Relaxed crystal structures

Bi5Ge2O12 (C2/m), relaxed in r2SCAN:
{"group": "C2/m", "cell": {"a": 12.451, "b": 5.974, "c": 7.322, "beta": 103.92}, "sites": [["Bi", "2a", 0, 0, 0], ["Bi", "4i", 0.3197, 0, 0.1422], ["Bi", "4i", 0.3047, 0, 0.6561], ["Ge", "4h", 0, 0.2381, 0.5], ["O", "4i", -0.0049, 0, 0.3249], ["O", "4i", 0.5003, 0, 0.6759], ["O", "8j", 0.1392, 0.246, 0.0543], ["O", "8j", 0.1526, 0.2619, 0.5552]]}

Bi2PoO2 (I4/mmm), relaxed in r2SCAN:
{"group": "I4/mmm", "cell": {"a": 4.024, "c": 13.037}, "sites": [["Bi", "4e", 0, 0, 0.3431], ["O", "4d", 0, 0.5, 0.25], ["Po", "2a", 0, 0, 0]]}

Bi2O2Te (P-3m1), relaxed in r2SCAN:
{"group": "P-3m1", "cell": {"a": 4.077, "c": 7.339}, "sites": [["Bi", "2d", "1/3", "2/3", 0.2999], ["O", "2d", "1/3", "2/3", 0.6124], ["Te", "1a", 0, 0, 0]]}

BiAsO (P21/m), relaxed in r2SCAN:
{"group": "P2_1/m", "cell": {"a": 4.234, "b": 3.872, "c": 7.58, "beta": 82.09}, "sites": [["Bi", "2e", 0.1879, 0.25, 0.1621], ["O", "2e", 0.7691, 0.25, 0.005], ["As", "2e", 0.6885, 0.25, 0.4981]]}

Bi2O2Te (C2/m), relaxed in r2SCAN:
{"group": "C2/m", "cell": {"a": 13.439, "b": 4.041, "c": 9.513, "beta": 117.93}, "sites": [["Bi", "4i", 0.3846, 0, 0.0918], ["Bi", "4i", 0.8249, 0, 0.3572], ["O", "4i", 0.8044, 0, 0.103], ["O", "4i", 0.4008, 0, 0.323], ["Te", "4i", 0.1254, 0, 0.2548]]}

Bi2O2Te (Amm2), relaxed in r2SCAN:
{"group": "Amm2", "cell": {"a": 4.063, "b": 4.006, "c": 13.677}, "sites": [["Bi", "2a", 0, 0, 0.0894], ["Bi", "2b", 0.5, 0, 0.4109], ["O", "2b", 0.5, 0, -0.0094], ["O", "2a", 0, 0, 0.4842], ["Te", "2b", 0.5, 0, 0.7079]]}
